Relaxed crystal structures

Tl6Ge2O7 (P-3), relaxed in r2SCAN:
{"group": "P-3", "cell": {"a": 9.957, "c": 8.149}, "sites": [["Tl", "6g", 0.0426, 0.3542, 0.1203], ["Tl", "6g", 0.0396, 0.3601, 0.6323], ["Ge", "2d", "1/3", "2/3", 0.4043], ["Ge", "2d", "1/3", "2/3", 0.8424], ["O", "2d", "1/3", "2/3", 0.6231], ["O", "6g", 0.1393, 0.5438, 0.8943], ["O", "6g", 0.1395, 0.5424, 0.3512]]}

Tl2O (R-3m), relaxed in r2SCAN:
{"group": "R-3m", "cell": {"a": 3.54, "c": 39.658}, "sites": [["Tl", "6c", 0, 0, 0.3714], ["Tl", "6c", 0, 0, 0.2047], ["O", "3a", 0, 0, 0], ["O", "3b", 0, 0, 0.5]]}

Ca3GeO (Pnma), relaxed in r2SCAN:
{"group": "Pnma", "cell": {"a": 6.65, "b": 9.418, "c": 6.666}, "sites": [["Ge", "4c", 0.0081, 0.25, 0.999], ["O", "4b", 0, 0, 0.5], ["Ca", "4c", 0.4974, 0.25, 0.037], ["Ca", "8d", 0.2685, 0.0188, 0.7314]]}

Tl2O (P-3m1), relaxed in r2SCAN:
{"group": "P-3m1", "cell": {"a": 3.543, "c": 6.619}, "sites": [["Tl", "2d", "1/3", "2/3", 0.2276], ["O", "1a", 0, 0, 0]]}

Tl2SrO2 (P-3m1), relaxed in r2SCAN:
{"group": "P-3m1", "cell": {"a": 3.614, "c": 9.428}, "sites": [["Sr", "1a", 0, 0, 0], ["O", "2d", "1/3", "2/3", 0.151], ["Tl", "2d", "1/3", "2/3", 0.6864]]}

Tl2CaO2 (P-3m1), relaxed in r2SCAN:
{"group": "P-3m1", "cell": {"a": 3.469, "c": 9.392}, "sites": [["Ca", "1a", 0, 0, 0], ["O", "2d", "1/3", "2/3", 0.1381], ["Tl", "2d", "1/3", "2/3", 0.6932]]}

Tl2O (R-3m), relaxed in r2SCAN:
{"group": "R-3m", "cell": {"a": 3.537, "c": 19.785}, "sites": [["Tl", "6c", 0, 0, 0.257], ["O", "3a", 0, 0, 0]]}

Tl4CaO3 (R-3m), relaxed in r2SCAN:
{"group": "R-3m", "cell": {"a": 3.491, "c": 48.22}, "sites": [["Tl", "6c", 0, 0, 0.365], ["Tl", "6c", 0, 0, 0.2261], ["Ca", "3b", 0, 0, 0.5], ["O", "3a", 0, 0, 0], ["O", "6c", 0, 0, 0.1399]]}

Tl2O (Fd-3m), relaxed in r2SCAN:
{"group": "Fd-3m", "origin": 2, "cell": {"a": 10.32}, "sites": [["Tl", "32e", 0.2524, 0.2524, 0.2524], ["O", "16d", 0.5, 0.5, 0.5]]}

Tl2PbO2 (R-3m), relaxed in r2SCAN:
{"group": "R-3m", "cell": {"a": 3.617, "c": 28.59}, "sites": [["Tl", "6c", 0, 0, 0.2279], ["Pb", "3a", 0, 0, 0], ["O", "6c", 0, 0, 0.3868]]}

Tl8CaO5 (R-3m), relaxed in r2SCAN:
{"group": "R-3m", "cell": {"a": 3.51, "c": 88.031}, "sites": [["Tl", "6c", 0, 0, 0.3506], ["Tl", "6c", 0, 0, 0.2748], ["Tl", "6c", 0, 0, 0.4264], ["Tl", "6c", 0, 0, 0.1991], ["Ca", "3b", 0, 0, 0.5], ["O", "3a", 0, 0, 0], ["O", "6c", 0, 0, 0.0758], ["O", "6c", 0, 0, 0.1521]]}

Ba3GeO (Pnma), relaxed in r2SCAN:
{"group": "Pnma", "cell": {"a": 7.64, "b": 10.763, "c": 7.55}, "sites": [["Ge", "4c", 0.0317, 0.25, 0.9896], ["O", "4b", 0, 0, 0.5], ["Ba", "4c", 0.4834, 0.25, 0.074], ["Ba", "8d", 0.2847, 0.0387, 0.7144]]}

KTl5O3 (P31m), relaxed in r2SCAN:
{"group": "P31m", "cell": {"a": 6.175, "c": 6.454}, "sites": [["K", "1a", 0, 0, 0.232], ["Tl", "2b", "1/3", "2/3", 0.2024], ["Tl", "3c", 0.6718, 0, 0.7504], ["O", "3c", 0.3507, 0, -0.0235]]}

KTl5O3 (P2/m), relaxed in r2SCAN:
{"group": "P2/m", "cell": {"a": 6.136, "b": 10.714, "c": 6.703, "beta": 79.38}, "sites": [["K", "2m", 0.2899, 0, 0.2452], ["Tl", "4o", 0.7849, 0.1642, 0.2127], ["Tl", "4o", 0.2888, 0.3358, 0.2293], ["Tl", "2n", 0.7883, 0.5, 0.2288], ["O", "1a", 0, 0, 0], ["O", "2j", 0.5, 0.1814, 0], ["O", "2i", 0, 0.3251, 0], ["O", "1e", 0.5, 0.5, 0]]}

Tl4O3 (P21/m), relaxed in r2SCAN:
{"group": "P2_1/m", "cell": {"a": 7.821, "b": 3.499, "c": 11.249, "beta": 111.52}, "sites": [["Tl", "2e", 0.1771, 0.25, 0.1085], ["Tl", "2e", 0.7095, 0.25, 0.1257], ["Tl", "2e", 0.4618, 0.25, 0.6581], ["Tl", "2e", 0.8999, 0.25, 0.6332], ["O", "2e", 0.0307, 0.25, 0.8919], ["O", "2e", 0.638, 0.25, 0.8995], ["O", "2e", 0.2962, 0.25, 0.3206]]}
